Relaxed structures from a DFT study of an O vacancy holding one H in amorphous In-Ga-Zn oxide (In:Ga:Zn = 1:4:1)

They can include metastable forms and reference structures, such as a clean host or a free molecule. Learned potentials proposed many of the starting structures, and made any amorphous part.

A periodic cell (Ga48HIn12O101Zn12, charge +1), relaxed in r2SCAN:
174
Lattice="12.8 0 0 0 12.8 0 0 0 12.8" pbc="T T T"
O 4.611 4.201 0.035
Ga 6.63 1.386 0.074
O 7.396 4.666 0.209
O 11.111 10.77 0.191
Zn 11.898 5.698 0.267
O 8.518 9.989 0.329
O 5.486 12.766 0.347
O 12.726 3.89 0.417
O 2.585 5.998 0.395
O 11.583 1.209 0.642
O 9.523 3.044 0.619
Ga 1.721 10.756 0.556
In 6.897 11.213 0.676
Zn 1.614 7.657 0.875
Ga 2.71 0.831 1.243
Zn 9.484 1.193 1.18
O 10.242 5.62 1.208
O 10.745 8.378 1.237
Ga 4.286 8.744 1.32
Zn 1.35 4.695 1.407
H 6.795 2.128 1.462
O 2.551 9.203 1.64
Ga 9.897 10.031 1.584
O 2.926 11.866 1.634
O 7.809 6.739 1.662
In 4.133 5.352 1.761
O 0.289 6.482 1.793
O 5.715 9.874 1.847
O 5.018 7.196 1.971
O 1.409 1.87 2.061
Ga 10.084 4.019 2.078
Ga 7.254 4.96 2.068
Ga 9.608 7.189 2.118
O 3.968 1.756 2.215
Ga 12.431 1.775 2.237
O 0.55 11.15 2.336
Zn 6.73 8.078 2.583
O 7.09 12.117 2.574
O 10.169 11.335 2.849
O 2.579 4.434 2.921
O 8.77 8.867 2.891
O 11.52 3.255 2.984
O 5.697 4.559 2.978
In 5.572 0.924 3.148
O 9.361 1.2 3.081
O 8.563 4.21 3.112
Ga 2.133 11.486 3.265
Ga 12.398 6.99 3.409
Ga 11.904 11.475 3.423
O 12.087 0.61 3.662
O 10.557 6.674 3.704
Ga 6.022 10.638 3.679
In 2.655 2.371 3.891
O 0.12 8.662 3.929
Ga 8.374 12.552 3.938
O 6.106 8.848 4.243
O 4.905 12.007 4.17
O 3.097 7.332 4.376
O 2.824 10.253 4.415
O 2.176 0.141 4.521
O 7.162 1.199 4.521
Ga 10.611 1.282 4.497
Zn 8.245 2.883 4.487
Zn 12.381 4.085 4.518
Zn 2.301 5.562 4.566
Ga 1.904 8.695 4.572
O 4.648 2.406 4.705
O 0.356 5.877 4.711
Ga 8.792 9.419 4.664
Ga 5.248 4.257 4.844
O 7.661 10.937 4.79
O 1.042 2.944 5.102
O 12.617 11.169 5.112
O 10.461 9.837 5.268
In 4.907 7.704 5.447
O 10.055 2.709 5.467
O 6.025 5.943 5.486
Ga 9.928 6.699 5.459
O 9.644 12.792 5.468
O 8.466 7.806 5.631
O 3.603 4.681 5.748
Ga 12.174 9.274 5.701
O 6.807 3.544 5.789
Ga 0.852 12.548 5.806
In 3.703 11.616 5.896
O 9.182 5.157 6.136
In 5.925 1.603 6.328
O 1.092 8.705 6.276
O 11.383 7.415 6.352
O 5.305 10.339 6.428
O 12 4.385 6.546
Ga 7.358 5.176 6.516
Ga 12.683 6.143 6.827
Zn 10.273 11.066 6.823
O 0.001 0.951 6.852
Ga 0.4 2.776 6.883
Ga 6.98 11.094 6.867
O 1.865 11.519 7.001
O 7.286 0.09 7.082
O 4.322 0.449 7.056
Ga 9.013 0.745 7.143
Ga 10.159 3.708 7.083
O 3.781 8.303 7.118
O 1.706 6.209 7.235
O 8.519 10.069 7.169
Ga 8.023 8.327 7.408
Ga 2.976 4.825 7.494
O 11.895 9.991 7.649
O 6.299 7.844 7.735
Ga 2.081 7.995 7.678
O 8.728 2.461 7.825
O 1.815 3.393 7.946
Ga 5.108 9.297 8.066
O 10.199 12.548 8.11
O 11.641 2.606 8.308
Ga 0.798 10.704 8.262
O 5.729 2.272 8.428
O 7.334 5.308 8.351
O 10.219 4.822 8.65
O 9.169 7.507 8.575
O 6.387 10.587 8.648
O 12.461 6.928 8.681
In 11.034 8.399 8.741
Ga 4.309 1.032 8.812
O 4.002 5.373 8.863
Zn 5.684 6.232 8.898
In 11.878 0.614 8.999
O 1.644 9.241 8.995
Ga 7.404 2.358 9.221
Ga 8.83 5.816 9.334
O 0.41 11.935 9.548
O 2.676 1.318 9.574
Ga 11.505 3.934 9.586
Ga 1.667 2.941 9.798
O 4.511 8.846 9.754
O 7.72 0.655 9.925
O 0.378 4.52 10.018
Ga 6.675 11.783 9.957
O 4.994 12.663 10.081
Ga 0.495 6.351 10.231
O 2.182 7.009 10.45
O 8.414 11.122 10.523
O 7.786 3.52 10.621
O 0.325 1.869 10.706
O 10.423 9.027 10.675
Zn 1.659 0.086 10.813
O 5.736 5.835 10.945
In 2.657 9.056 10.865
O 10.861 0.25 11.004
O 2.842 3.718 10.976
Ga 9.077 12.774 10.973
O 10.732 3.387 11.152
In 3.587 5.693 11.208
O 9.038 5.824 11.164
Ga 5.651 8.974 11.183
O 7.358 8.282 11.266
Ga 8.764 9.525 11.321
O 5.705 2.313 11.544
Ga 6.229 4.161 11.64
O 12.25 6.877 11.641
O 5.934 10.783 11.562
O 2.951 11.017 11.704
Ga 4.397 12.136 11.762
Ga 9.115 4.069 11.901
Ga 3.908 2.659 11.998
Ga 12.104 2.574 12.11
O 3.15 1.017 12.268
Zn 7.571 6.617 12.262
O 4.291 8.397 12.284
In 11.778 8.849 12.255
O 1.027 9.206 12.374
O 0.828 12.255 12.519
Ga 11.834 12.328 12.451
O 8.266 0.381 12.677

A periodic cell (Ga48HIn12O101Zn12, charge +1), relaxed in HSE06:
174
Lattice="12.8 0 0 0 12.8 0 0 0 12.8" pbc="T T T"
O 4.608 4.184 0.043
Ga 6.62 1.383 0.066
O 7.391 4.673 0.204
O 11.118 10.776 0.186
Zn 11.898 5.715 0.275
O 8.518 10.036 0.337
O 5.485 12.761 0.334
O 12.733 3.906 0.409
O 2.605 6.002 0.393
Ga 1.733 10.757 0.546
O 11.592 1.218 0.63
O 9.531 3.063 0.604
In 6.876 11.212 0.694
Zn 1.623 7.662 0.864
Ga 2.713 0.834 1.248
Zn 9.469 1.217 1.17
O 10.251 5.634 1.225
O 10.723 8.385 1.217
Ga 4.292 8.742 1.316
Zn 1.359 4.718 1.398
H 6.784 2.138 1.45
O 2.562 9.21 1.622
Ga 9.902 10.038 1.579
O 2.918 11.872 1.633
O 7.812 6.732 1.676
In 4.144 5.345 1.751
O 0.296 6.5 1.796
O 5.718 9.869 1.86
O 5.009 7.192 1.966
O 1.408 1.86 2.069
Ga 10.089 4.027 2.068
Ga 7.257 4.955 2.064
Ga 9.607 7.199 2.127
O 3.965 1.735 2.243
Ga 12.43 1.772 2.232
O 0.557 11.146 2.346
Zn 6.722 8.065 2.597
O 7.063 12.133 2.575
O 2.594 4.433 2.909
O 8.767 8.86 2.895
O 10.19 11.302 2.864
O 11.519 3.252 2.969
O 5.701 4.577 2.982
O 9.341 1.179 3.071
O 8.562 4.191 3.092
In 5.556 0.905 3.167
Ga 2.136 11.49 3.264
Ga 12.403 6.985 3.418
Ga 11.915 11.474 3.427
O 12.066 0.611 3.649
O 10.56 6.69 3.707
Ga 6.012 10.622 3.693
In 2.655 2.37 3.89
O 0.122 8.651 3.948
Ga 8.34 12.56 3.947
O 4.903 11.993 4.185
O 6.074 8.836 4.253
O 3.083 7.341 4.388
O 2.817 10.261 4.419
O 2.17 0.136 4.523
O 7.141 1.208 4.519
Ga 10.587 1.272 4.479
Zn 8.239 2.887 4.486
Zn 12.384 4.068 4.518
Zn 2.299 5.562 4.547
Ga 1.901 8.707 4.581
O 4.635 2.415 4.718
O 0.353 5.857 4.698
Ga 8.804 9.425 4.658
Ga 5.243 4.259 4.845
O 7.656 10.926 4.768
O 1.051 2.935 5.101
O 12.604 11.172 5.123
O 10.461 9.819 5.295
In 4.889 7.684 5.441
O 9.618 0 5.459
O 10.059 2.707 5.452
O 6.019 5.943 5.5
Ga 9.934 6.706 5.46
O 8.477 7.814 5.635
O 3.6 4.699 5.747
Ga 12.175 9.264 5.712
O 6.801 3.547 5.787
Ga 0.856 12.537 5.81
In 3.702 11.617 5.903
O 9.185 5.161 6.128
In 5.915 1.609 6.328
O 11.401 7.4 6.341
O 1.101 8.728 6.285
Ga 7.362 5.175 6.509
O 5.294 10.351 6.451
O 12.008 4.373 6.553
Ga 12.675 6.13 6.847
Zn 10.27 11.049 6.837
O 0.023 0.947 6.857
Ga 0.41 2.767 6.88
Ga 6.965 11.099 6.885
O 1.87 11.511 7.001
O 7.277 0.092 7.062
O 4.323 0.45 7.056
Ga 9.005 0.736 7.136
Ga 10.159 3.701 7.069
O 3.8 8.281 7.122
O 1.693 6.22 7.246
O 8.5 10.076 7.162
Ga 8.032 8.33 7.406
Ga 2.966 4.835 7.487
Ga 2.093 8.002 7.668
O 11.897 9.974 7.673
O 8.733 2.45 7.816
O 6.319 7.848 7.766
O 1.812 3.401 7.946
Ga 5.121 9.287 8.071
O 10.204 12.551 8.09
O 11.65 2.59 8.308
O 7.348 5.316 8.339
Ga 0.806 10.696 8.263
O 5.737 2.261 8.422
O 10.221 4.802 8.64
O 9.192 7.512 8.564
O 12.442 6.923 8.696
O 6.386 10.593 8.657
Ga 4.316 1.028 8.81
In 11.041 8.404 8.777
O 3.992 5.379 8.85
Zn 5.687 6.212 8.898
In 11.872 0.606 8.983
O 1.66 9.238 8.994
Ga 7.41 2.346 9.214
Ga 8.847 5.818 9.311
O 0.415 11.95 9.525
O 2.695 1.336 9.583
Ga 11.512 3.919 9.575
Ga 1.671 2.95 9.795
O 4.515 8.865 9.76
O 7.729 0.644 9.91
O 0.372 4.527 10.012
Ga 6.678 11.781 9.966
O 5 12.663 10.083
Ga 0.492 6.354 10.238
O 2.179 7.009 10.471
O 8.417 11.123 10.528
O 7.776 3.499 10.622
O 0.334 1.884 10.709
O 10.419 9.028 10.695
Zn 1.647 0.106 10.808
O 5.712 5.812 10.941
In 2.665 9.054 10.866
O 10.86 0.239 10.992
O 2.844 3.726 10.974
Ga 9.075 12.774 10.975
O 10.74 3.384 11.141
O 9.031 5.805 11.141
In 3.581 5.688 11.2
Ga 5.657 8.982 11.185
O 7.361 8.292 11.3
Ga 8.764 9.539 11.342
O 5.699 2.315 11.542
Ga 6.224 4.157 11.647
O 12.254 6.893 11.645
O 5.943 10.786 11.568
O 2.959 11.011 11.705
Ga 4.397 12.133 11.755
Ga 9.113 4.053 11.872
Ga 3.906 2.659 11.984
Ga 12.113 2.59 12.109
O 3.152 1.026 12.28
Zn 7.594 6.611 12.264
O 4.299 8.412 12.283
In 11.784 8.859 12.263
O 1.027 9.212 12.366
Ga 11.836 12.333 12.442
O 0.826 12.245 12.508
O 8.261 0.403 12.662

A periodic cell (Ga48HIn12O101Zn12, charge -1), relaxed in r2SCAN:
174
Lattice="12.8 0 0 0 12.8 0 0 0 12.8" pbc="T T T"
O 4.596 4.131 0.008
O 5.626 0.083 0.179
O 7.372 4.677 0.173
O 8.632 12.645 0.21
O 12.758 3.974 0.337
Zn 11.891 5.737 0.264
O 8.477 9.785 0.334
O 11.126 10.752 0.272
O 2.616 6.031 0.366
Ga 1.75 10.765 0.519
O 11.741 1.254 0.623
O 9.579 3.004 0.653
In 6.99 11.281 0.678
Zn 1.653 7.676 0.877
O 10.27 5.614 1.244
Ga 2.753 0.884 1.256
O 10.769 8.368 1.281
Ga 4.324 8.773 1.292
Zn 8.695 1.403 1.404
Zn 1.381 4.701 1.368
O 2.587 9.23 1.629
Ga 9.85 10.018 1.572
O 2.954 11.894 1.583
In 4.182 5.347 1.703
O 7.827 6.713 1.667
O 0.32 6.504 1.785
O 5.733 9.906 1.805
O 5.035 7.213 1.949
O 1.422 1.901 2.074
Ga 10.139 3.996 2.095
Ga 7.295 4.916 2.056
Ga 9.615 7.177 2.134
H 6.999 1.894 2.151
O 3.993 1.743 2.26
Ga 12.428 1.761 2.252
O 0.598 11.121 2.296
Zn 6.745 8.111 2.546
O 7.21 11.944 2.682
O 2.617 4.469 2.877
O 8.746 8.827 2.921
O 10.153 11.221 2.935
O 11.618 3.303 2.969
O 5.72 4.576 2.954
In 5.726 1.009 3.139
O 8.599 4.17 3.112
Ga 2.195 11.485 3.212
O 9.419 1.199 3.26
Ga 11.919 11.417 3.34
Ga 12.418 7.003 3.396
O 12.091 0.528 3.584
O 10.582 6.688 3.718
Ga 6.066 10.682 3.678
In 2.72 2.39 3.867
O 0.149 8.665 3.93
Ga 8.495 12.493 4.02
O 4.93 12.061 4.131
O 6.101 8.882 4.226
Zn 8.352 2.697 4.408
O 3.116 7.353 4.373
O 2.838 10.283 4.422
O 2.19 0.153 4.458
Zn 12.461 4.117 4.479
Zn 2.34 5.566 4.529
Ga 1.931 8.715 4.582
O 7.241 1.043 4.731
O 4.712 2.407 4.718
O 0.388 5.909 4.712
Ga 8.791 9.39 4.683
Ga 10.877 1.164 4.827
Ga 5.31 4.236 4.821
O 7.696 10.903 4.945
O 12.599 11.125 5.049
O 1.171 3.065 5.103
O 10.448 9.754 5.338
O 6.062 5.94 5.444
In 4.939 7.699 5.437
O 10.08 2.66 5.513
Ga 9.95 6.72 5.466
Ga 0.782 12.575 5.644
O 9.726 12.691 5.599
O 6.885 3.527 5.738
O 3.651 4.706 5.719
O 8.459 7.782 5.665
Ga 12.187 9.268 5.696
In 3.711 11.703 5.863
O 9.216 5.165 6.118
O 12.447 1.088 6.235
O 1.117 8.744 6.284
In 5.992 1.57 6.351
O 11.411 7.406 6.358
O 11.999 4.379 6.536
Ga 7.389 5.16 6.467
O 5.283 10.399 6.477
Ga 0.353 2.778 6.812
Ga 12.697 6.133 6.828
Ga 7.027 11.04 6.919
Zn 10.276 11.022 6.883
O 1.788 11.689 6.937
Ga 10.128 3.714 7.037
O 4.316 0.497 7.07
O 3.782 8.283 7.101
Ga 9.037 0.682 7.227
O 1.716 6.202 7.23
O 7.318 0.015 7.316
O 8.571 10.01 7.314
Ga 2.972 4.789 7.443
Ga 8.033 8.272 7.462
O 6.281 7.826 7.696
Ga 2.083 7.993 7.688
O 11.919 9.996 7.66
O 8.779 2.393 7.91
O 1.795 3.349 7.89
Ga 5.095 9.287 8.059
Ga 0.814 10.761 8.206
O 10.237 12.511 8.205
O 11.791 2.501 8.31
O 7.341 5.325 8.301
O 5.811 2.242 8.382
O 10.212 4.741 8.634
O 9.193 7.426 8.602
O 12.49 6.98 8.663
In 11.018 8.407 8.749
O 6.419 10.487 8.699
Ga 4.364 1.074 8.842
O 3.992 5.304 8.831
Zn 5.67 6.194 8.869
O 1.709 9.326 8.947
In 11.792 0.598 9.235
Ga 7.423 2.305 9.279
Ga 8.817 5.72 9.368
O 0.491 12.023 9.479
O 2.749 1.419 9.636
Ga 11.487 3.844 9.568
O 4.508 8.802 9.742
Ga 1.619 2.98 9.757
O 0.324 4.541 9.925
Ga 6.698 11.734 9.975
O 4.992 12.59 10.027
Ga 0.474 6.353 10.216
O 7.662 0.686 10.281
O 2.168 7.029 10.371
O 7.791 3.621 10.53
O 8.446 11.08 10.504
O 0.324 1.881 10.712
O 10.441 9.026 10.689
Zn 1.683 0.133 10.842
In 2.666 9.07 10.842
O 5.693 5.844 10.91
O 2.641 3.818 11.034
O 10.861 0.184 11.092
O 5.46 2.459 11.071
O 10.707 3.297 11.13
In 3.566 5.718 11.177
O 9.103 5.776 11.193
O 7.359 8.208 11.192
Ga 5.665 8.944 11.165
Ga 9.084 12.653 11.232
Ga 8.748 9.468 11.311
Ga 6.176 4.154 11.588
O 12.255 6.902 11.631
O 5.965 10.743 11.572
O 2.991 11.017 11.694
Ga 3.806 2.676 11.834
Ga 4.449 12.128 11.761
Ga 9.074 3.983 11.924
Ga 12.112 2.587 12.143
O 3.131 1.025 12.268
Zn 7.634 6.601 12.278
O 4.289 8.386 12.263
In 11.789 8.865 12.287
Ga 6.725 1.542 12.386
O 1.052 9.19 12.36
O 0.802 12.175 12.454
Ga 11.812 12.355 12.594

A periodic cell (Ga48HIn12O101Zn12, charge -1), relaxed in HSE06:
174
Lattice="12.8 0 0 0 12.8 0 0 0 12.8" pbc="T T T"
O 4.59 4.116 0.016
O 5.602 0.065 0.202
O 7.366 4.678 0.168
O 8.614 12.655 0.184
O 12.762 3.983 0.33
Zn 11.892 5.747 0.271
O 8.477 9.812 0.345
O 11.132 10.752 0.264
O 2.633 6.033 0.36
Ga 1.762 10.765 0.511
O 11.744 1.253 0.615
O 9.583 3.012 0.64
In 6.987 11.291 0.688
Zn 1.661 7.679 0.863
Ga 2.745 0.889 1.259
O 10.274 5.622 1.253
O 10.754 8.367 1.262
Ga 4.331 8.776 1.281
Zn 8.801 1.366 1.396
Zn 1.387 4.721 1.358
O 2.597 9.236 1.606
Ga 9.859 10.017 1.568
O 2.937 11.903 1.583
In 4.189 5.343 1.692
O 7.83 6.705 1.675
O 0.325 6.521 1.785
O 5.738 9.904 1.802
O 5.026 7.211 1.936
Ga 7.293 4.913 2.049
O 1.41 1.892 2.082
Ga 10.138 4.003 2.083
Ga 9.612 7.181 2.138
H 6.932 1.888 2.164
O 3.967 1.73 2.29
Ga 12.42 1.758 2.253
O 0.598 11.116 2.306
Zn 6.74 8.107 2.547
O 7.213 11.933 2.689
O 2.626 4.475 2.865
O 8.747 8.817 2.928
O 10.172 11.19 2.938
O 11.614 3.305 2.952
O 5.72 4.6 2.959
O 8.595 4.153 3.09
In 5.703 1.017 3.161
Ga 2.188 11.495 3.211
O 9.4 1.181 3.262
Ga 11.924 11.415 3.346
Ga 12.423 6.997 3.403
O 12.063 0.527 3.578
O 10.585 6.698 3.717
Ga 6.067 10.681 3.672
In 2.71 2.396 3.868
O 0.151 8.654 3.946
Ga 8.46 12.508 4.044
O 4.937 12.059 4.137
O 6.08 8.885 4.223
Zn 8.352 2.691 4.397
O 3.105 7.368 4.381
O 2.832 10.297 4.42
O 2.182 0.149 4.463
Zn 12.457 4.101 4.48
Zn 2.338 5.574 4.513
Ga 1.929 8.734 4.584
O 7.225 1.054 4.744
O 4.697 2.421 4.729
O 0.386 5.889 4.698
Ga 8.804 9.4 4.678
Ga 5.302 4.244 4.821
Ga 10.886 1.15 4.855
O 7.695 10.897 4.946
O 1.168 3.053 5.103
O 12.59 11.126 5.059
In 4.927 7.698 5.419
O 10.452 9.745 5.36
O 10.097 2.671 5.492
O 6.047 5.95 5.462
Ga 9.956 6.731 5.464
O 9.709 12.702 5.607
O 6.873 3.539 5.735
O 3.642 4.72 5.716
O 8.472 7.795 5.67
Ga 12.189 9.259 5.703
Ga 0.787 12.563 5.65
In 3.717 11.709 5.862
O 9.212 5.177 6.111
O 12.454 1.085 6.221
O 11.43 7.395 6.343
O 1.128 8.771 6.288
In 5.983 1.583 6.355
O 12.001 4.371 6.55
Ga 7.384 5.167 6.462
O 5.274 10.407 6.489
Ga 0.355 2.774 6.815
Ga 12.687 6.122 6.853
Ga 7.018 11.044 6.918
Zn 10.274 11.012 6.898
O 1.794 11.681 6.938
Ga 10.112 3.718 7.016
O 4.319 0.5 7.068
O 3.807 8.267 7.1
Ga 9.027 0.671 7.243
O 1.702 6.217 7.239
O 7.311 0.018 7.293
O 8.56 10.019 7.314
Ga 2.962 4.802 7.435
Ga 8.046 8.28 7.463
O 6.305 7.834 7.73
Ga 2.103 8.004 7.668
O 11.922 9.98 7.684
O 8.781 2.39 7.895
O 1.792 3.36 7.888
Ga 5.112 9.284 8.059
Ga 0.823 10.752 8.207
O 10.252 12.515 8.198
O 11.825 2.474 8.323
O 7.357 5.335 8.294
O 5.815 2.234 8.382
O 10.213 4.714 8.624
O 9.219 7.432 8.59
O 12.46 6.963 8.679
O 6.417 10.504 8.696
Ga 4.369 1.069 8.842
O 3.985 5.319 8.814
In 11.029 8.413 8.784
Zn 5.676 6.179 8.87
O 1.717 9.315 8.944
In 11.794 0.586 9.243
Ga 7.425 2.287 9.279
Ga 8.84 5.727 9.344
O 0.498 12.029 9.462
O 2.759 1.431 9.636
Ga 11.493 3.825 9.557
O 4.509 8.833 9.744
Ga 1.618 2.983 9.752
O 0.318 4.542 9.925
Ga 6.708 11.741 9.971
O 4.999 12.595 10.031
O 7.703 0.654 10.203
Ga 0.472 6.352 10.223
O 2.163 7.028 10.396
O 7.781 3.589 10.538
O 8.45 11.066 10.509
O 0.332 1.888 10.719
O 10.439 9.018 10.709
Zn 1.683 0.142 10.841
In 2.672 9.069 10.84
O 5.673 5.819 10.909
O 2.647 3.825 11.019
O 10.859 0.173 11.087
O 5.454 2.454 11.08
O 10.714 3.292 11.121
In 3.561 5.712 11.169
O 9.09 5.753 11.168
O 7.356 8.216 11.218
Ga 5.669 8.963 11.162
Ga 9.08 12.648 11.212
Ga 8.748 9.471 11.332
Ga 6.169 4.139 11.591
O 12.259 6.912 11.635
O 5.979 10.756 11.572
O 2.999 11.015 11.692
Ga 3.8 2.676 11.818
Ga 4.458 12.122 11.756
Ga 9.068 3.963 11.901
Ga 12.118 2.596 12.143
O 3.123 1.039 12.276
Zn 7.634 6.585 12.265
O 4.297 8.406 12.254
In 11.795 8.869 12.294
O 1.051 9.197 12.348
O 0.802 12.165 12.447
Ga 6.689 1.565 12.494
Ga 11.818 12.352 12.584

A periodic cell (Ga48In12O102Zn12), relaxed in r2SCAN:
174
Lattice="12.8 0 0 0 12.8 0 0 0 12.8" pbc="T T T"
O 4.616 4.209 0.041
O 7.401 4.58 0.196
Zn 11.896 5.746 0.234
O 12.764 3.982 0.31
O 8.525 10.023 0.304
O 11.12 10.788 0.279
O 2.591 6.026 0.353
O 5.458 12.777 0.362
Ga 1.693 10.766 0.529
O 9.576 3.028 0.624
O 11.645 1.262 0.656
In 6.893 11.226 0.684
Zn 1.619 7.672 0.853
Ga 2.679 0.866 1.249
O 10.237 5.626 1.156
O 10.762 8.387 1.248
Ga 4.271 8.789 1.311
Zn 9.06 1.341 1.446
Zn 1.349 4.705 1.385
O 7.841 6.968 1.403
O 6.889 2.131 1.647
O 2.528 9.236 1.619
Ga 9.857 10.016 1.616
O 2.915 11.885 1.578
In 4.145 5.398 1.745
O 0.289 6.508 1.768
O 5.683 9.914 1.826
Ga 7.075 4.001 1.947
Ga 9.552 7.189 2.037
O 4.933 7.253 2.046
O 1.375 1.906 2.066
Ga 10.084 4.066 2.081
O 3.947 1.747 2.228
Ga 12.381 1.796 2.277
O 0.563 11.133 2.296
Zn 6.722 8.017 2.518
O 7.182 12.04 2.613
O 11.582 3.364 2.924
O 2.573 4.472 2.885
O 8.783 8.892 2.911
O 10.14 11.309 2.902
O 5.623 4.494 2.971
In 5.641 0.964 3.118
O 8.53 4.108 3.082
Ga 2.163 11.476 3.212
O 9.464 1.187 3.282
Ga 11.9 11.46 3.35
Ga 12.356 7 3.37
O 12.099 0.566 3.628
O 10.513 6.663 3.653
Ga 6.065 10.658 3.656
In 2.676 2.404 3.86
O 0.087 8.662 3.918
Ga 8.472 12.526 4.007
O 4.913 12.016 4.119
O 6.153 8.851 4.197
O 3.06 7.344 4.378
O 2.805 10.26 4.408
O 2.183 0.14 4.462
Zn 8.398 2.716 4.46
Zn 12.383 4.111 4.496
Zn 2.28 5.561 4.543
O 7.189 1.116 4.596
Ga 1.87 8.705 4.562
O 4.662 2.37 4.713
O 0.327 5.908 4.695
Ga 8.765 9.41 4.67
Ga 5.25 4.224 4.831
Ga 10.924 1.15 4.931
O 7.671 10.942 4.881
O 12.586 11.134 5.049
O 1.097 3.038 5.092
O 10.411 9.812 5.34
Ga 9.911 6.721 5.415
In 4.902 7.725 5.379
O 10.139 2.707 5.488
O 5.984 5.936 5.48
O 9.683 12.735 5.632
O 6.838 3.526 5.745
O 3.585 4.656 5.708
O 8.44 7.805 5.652
Ga 12.139 9.274 5.684
Ga 0.787 12.565 5.66
In 3.691 11.662 5.848
O 9.176 5.176 6.103
O 12.446 1.058 6.298
In 5.952 1.59 6.321
O 11.368 7.415 6.32
O 1.074 8.744 6.272
O 5.272 10.339 6.407
Ga 7.345 5.167 6.462
O 11.986 4.393 6.559
Ga 0.344 2.789 6.832
Ga 12.671 6.156 6.796
Zn 10.234 11.043 6.905
Ga 6.965 11.073 6.871
Ga 10.112 3.751 7.033
O 1.782 11.672 6.954
O 4.331 0.443 7.057
O 3.778 8.276 7.087
O 7.267 0.062 7.182
O 1.692 6.208 7.205
Ga 8.991 0.696 7.275
O 8.501 10.058 7.29
Ga 2.948 4.797 7.446
Ga 8.023 8.303 7.44
O 6.292 7.843 7.75
Ga 2.073 7.996 7.655
O 11.882 10.002 7.654
O 8.74 2.451 7.843
O 1.792 3.346 7.904
Ga 5.08 9.284 8.046
Ga 0.782 10.745 8.205
O 11.788 2.513 8.324
O 7.33 5.297 8.306
O 10.193 12.531 8.251
O 5.718 2.283 8.413
O 10.21 4.758 8.643
O 12.46 6.96 8.647
O 9.187 7.459 8.576
O 6.315 10.601 8.648
Ga 4.3 1.044 8.805
O 3.973 5.352 8.813
Zn 5.661 6.213 8.849
In 11.019 8.412 8.756
O 1.678 9.305 8.935
In 11.793 0.613 9.237
Ga 7.385 2.378 9.215
Ga 8.813 5.767 9.328
O 0.423 11.976 9.504
O 2.66 1.32 9.562
Ga 11.518 3.879 9.562
O 4.491 8.837 9.742
Ga 1.642 2.936 9.776
Ga 6.652 11.799 9.942
O 7.698 0.693 9.968
O 0.371 4.534 9.965
O 4.989 12.701 10.099
Ga 0.469 6.363 10.203
O 2.159 7.032 10.389
O 8.382 11.154 10.52
O 7.78 3.557 10.581
O 0.309 1.876 10.735
O 10.415 9.085 10.671
Zn 1.669 0.077 10.822
In 2.644 9.074 10.833
O 5.684 5.84 10.889
O 2.821 3.732 10.952
Ga 9.027 12.79 11.046
O 10.811 0.236 11.114
O 10.714 3.349 11.121
In 3.556 5.711 11.165
O 9.031 5.809 11.156
O 7.356 8.294 11.18
Ga 5.647 8.975 11.163
Ga 8.735 9.546 11.3
O 5.674 2.356 11.499
Ga 6.224 4.21 11.6
O 12.215 6.922 11.591
O 5.913 10.793 11.562
O 2.922 11.048 11.653
Ga 4.386 12.133 11.77
Ga 9.107 4.056 11.914
Ga 3.88 2.692 11.997
Ga 12.083 2.594 12.151
O 3.13 1.048 12.27
Zn 7.693 6.688 12.325
O 4.28 8.425 12.276
In 11.761 8.891 12.265
O 1.02 9.211 12.339
O 0.797 12.239 12.49
Ga 11.804 12.376 12.587
O 8.204 0.401 12.714
Ga 6.569 1.383 12.779
